Relaxed structures: P63/mmc MoS2(0001) on Pna21 MgSiN2(010)

6 cells of MoS2(0001) on 2 of MgSiN2(010), with [1-100] along [100]; the film is strained by +4.5% and −4.3% in the plane and +0.5% along its normal. The learned potential PET-MAD placed the film on the substrate, for up to three pairs of terminations. DFT then relaxed up to 6 Å on each side of the interface, with the rest of the substrate held and the rest of the film rigid, and the same atoms of each slab alone.

The strained slab of P63/mmc MoS2(0001) alone (24 Mo and 48 S atoms), relaxed in r2SCAN+rVV10:
72
Lattice="0 5.2609 0 -9.9478 0 0 0 0 35.84" pbc="T T F"
S -7.594 2.399 7.089
S -4.278 2.399 7.089
S -0.961 2.398 7.089
S -9.251 5.029 7.089
S -5.936 5.029 7.089
S -2.619 5.029 7.089
Mo -9.251 1.548 8.644
Mo -5.936 1.548 8.644
Mo -2.62 1.548 8.644
Mo -7.593 4.178 8.644
Mo -4.278 4.179 8.644
Mo -0.962 4.178 8.644
S -7.593 2.397 10.199
S -4.277 2.397 10.199
S -0.961 2.397 10.199
S -9.251 5.027 10.2
S -5.935 5.027 10.2
S -2.619 5.027 10.199
S -9.252 1.599 13.248
S -5.936 1.599 13.248
S -2.62 1.599 13.248
S -7.594 4.229 13.248
S -4.278 4.229 13.248
S -0.962 4.229 13.248
Mo -7.594 2.448 14.805
Mo -4.278 2.448 14.805
Mo -0.962 2.448 14.805
Mo -9.252 5.079 14.805
Mo -5.936 5.079 14.805
Mo -2.62 5.079 14.805
S -9.252 1.598 16.361
S -5.936 1.598 16.361
S -2.62 1.598 16.361
S -7.594 4.229 16.361
S -4.278 4.229 16.361
S -0.962 4.229 16.361
S -7.594 2.451 19.484
S -4.278 2.451 19.484
S -0.962 2.451 19.484
S -9.252 5.081 19.484
S -5.936 5.081 19.484
S -2.62 5.081 19.484
Mo -9.251 1.602 21.039
Mo -5.936 1.602 21.039
Mo -2.619 1.602 21.039
Mo -7.593 4.232 21.039
Mo -4.277 4.232 21.039
Mo -0.962 4.232 21.039
S -7.594 2.451 22.595
S -4.278 2.451 22.595
S -0.962 2.451 22.595
S -9.252 5.082 22.595
S -5.936 5.082 22.595
S -2.62 5.082 22.595
S -9.252 1.658 25.64
S -5.937 1.658 25.64
S -2.621 1.658 25.64
S -7.595 4.288 25.64
S -4.279 4.288 25.64
S -0.963 4.288 25.64
Mo -7.595 2.505 27.195
Mo -4.279 2.505 27.195
Mo -0.963 2.505 27.195
Mo -9.253 5.136 27.195
Mo -5.937 5.136 27.195
Mo -2.621 5.136 27.195
S -9.252 1.656 28.751
S -5.936 1.656 28.751
S -2.62 1.656 28.751
S -7.594 4.286 28.751
S -4.278 4.286 28.751
S -0.962 4.286 28.751

The interface (24 Mg, 24 Mo, 48 N, 48 S and 24 Si atoms), relaxed in r2SCAN+rVV10:
168
Lattice="0 5.2609 0 -9.9478 0 0 0 0 56" pbc="T T F"
N -9.279 2.891 6.781
N -4.306 2.891 6.781
Mg -5.025 4.757 6.936
Mg -0.051 4.757 6.936
N -7.038 4.677 7.203
N -2.064 4.677 7.203
Si -7.742 3.144 7.261
Si -2.768 3.144 7.261
N -7.064 2.048 8.385
N -2.09 2.048 8.385
Si -7.532 0.367 8.57
Si -2.558 0.367 8.57
Mg -5.009 2.175 8.553
Mg -0.035 2.175 8.553
N -9.258 0.256 8.756
N -4.284 0.256 8.756
N -6.772 5.019 10.009
N -1.798 5.019 10.009
Mg -7.464 3.079 10.208
Mg -2.49 3.079 10.208
Si -5.041 4.893 10.188
Si -0.067 4.893 10.188
N -9.575 3.203 10.382
N -4.601 3.203 10.382
N -9.567 0.576 11.601
N -4.593 0.576 11.601
Mg -7.463 0.441 11.816
Mg -2.489 0.441 11.816
Si -5.038 2.261 11.799
Si -0.065 2.261 11.799
N -6.767 2.373 11.991
N -1.793 2.373 11.991
N -9.254 2.888 13.224
N -4.28 2.888 13.224
Si -7.525 3 13.416
Si -2.551 3 13.416
Mg -4.976 4.82 13.399
Mg -0.003 4.82 13.399
N -7.078 4.688 13.609
N -2.104 4.688 13.609
N -7.078 2.057 14.829
N -2.104 2.057 14.829
Si -7.525 0.37 15.022
Si -2.551 0.37 15.022
Mg -4.976 2.189 15.038
Mg -0.003 2.189 15.038
N -9.254 0.257 15.214
N -4.28 0.257 15.214
N -6.767 5.004 16.447
N -1.793 5.004 16.447
Mg -7.463 3.072 16.622
Mg -2.489 3.072 16.622
Si -5.038 4.891 16.639
Si -0.065 4.891 16.639
N -9.565 3.204 16.832
N -4.591 3.204 16.832
N -9.565 0.573 18.052
N -4.591 0.573 18.052
Si -5.038 2.261 18.244
Si -0.065 2.261 18.244
Mg -7.463 0.441 18.261
Mg -2.489 0.441 18.261
N -6.767 2.373 18.437
N -1.793 2.373 18.437
N -9.254 2.888 19.669
N -4.28 2.888 19.669
Mg -4.983 4.812 19.837
Mg -0.005 4.817 19.843
Si -7.525 2.999 19.869
Si -2.55 3 19.868
N -7.079 4.686 20.064
N -2.102 4.687 20.06
N -7.086 2.057 21.284
N -2.113 2.058 21.284
Mg -4.978 2.175 21.449
Si -7.528 0.365 21.486
Si -2.556 0.365 21.479
Mg -0.005 2.183 21.462
N -4.29 0.238 21.641
N -9.262 0.245 21.654
N -6.774 5.002 22.921
N -1.801 5 22.909
Mg -7.493 3.078 23.111
Mg -2.524 3.08 23.115
Si -5.043 4.89 23.087
Si -0.075 4.901 23.095
N -9.541 3.223 23.288
N -4.575 3.209 23.267
N -4.512 0.579 24.437
Si -5.24 2.095 24.377
Si -0.27 2.134 24.419
N -9.538 0.591 24.462
Mg -7.531 0.464 24.789
Mg -2.493 0.474 24.774
N -6.783 2.334 24.856
N -1.819 2.378 24.877
S -7.951 0.11 27.595
S -1.414 0.107 27.571
S -9.646 2.73 27.562
S -3.073 2.748 27.624
S -4.695 0.122 27.662
S -6.31 2.761 27.666
Mo -1.375 1.9 29.123
Mo -9.664 4.525 29.105
Mo -7.992 1.906 29.151
Mo -4.687 1.902 29.224
Mo -6.334 4.527 29.212
Mo -3.034 4.524 29.183
S -8.037 0.117 30.698
S -1.346 0.12 30.681
S -2.995 2.741 30.734
S -9.668 2.756 30.672
S -4.674 0.106 30.765
S -6.366 2.74 30.762
S -8.001 1.969 33.816
S -4.685 1.969 33.816
S -1.369 1.969 33.816
S -9.659 4.599 33.816
S -6.343 4.599 33.816
S -3.027 4.599 33.816
Mo -8.001 0.188 35.372
Mo -4.685 0.188 35.372
Mo -1.369 0.188 35.372
Mo -9.659 2.818 35.372
Mo -6.343 2.818 35.372
Mo -3.027 2.818 35.372
S -8.001 1.968 36.928
S -4.685 1.968 36.928
S -1.369 1.968 36.928
S -9.659 4.599 36.928
S -6.343 4.599 36.928
S -3.027 4.599 36.928
S -8.001 0.191 40.052
S -4.685 0.191 40.052
S -1.369 0.191 40.052
S -9.659 2.821 40.052
S -6.343 2.821 40.052
S -3.027 2.821 40.052
Mo -8 1.972 41.607
Mo -4.684 1.972 41.607
Mo -1.368 1.972 41.607
Mo -9.658 4.602 41.607
Mo -6.342 4.602 41.607
Mo -3.026 4.602 41.607
S -8.001 0.191 43.163
S -4.685 0.191 43.163
S -1.369 0.191 43.163
S -9.659 2.821 43.163
S -6.343 2.821 43.163
S -3.027 2.821 43.163
S -8.001 2.028 46.207
S -4.685 2.028 46.207
S -1.369 2.028 46.207
S -9.659 4.659 46.207
S -6.343 4.659 46.207
S -3.027 4.659 46.207
Mo -8.002 0.245 47.763
Mo -4.686 0.245 47.763
Mo -1.37 0.245 47.763
Mo -9.659 2.875 47.763
Mo -6.344 2.875 47.763
Mo -3.028 2.875 47.763
S -8 2.026 49.319
S -4.684 2.026 49.319
S -1.369 2.026 49.319
S -9.658 4.656 49.319
S -6.342 4.656 49.319
S -3.026 4.656 49.319
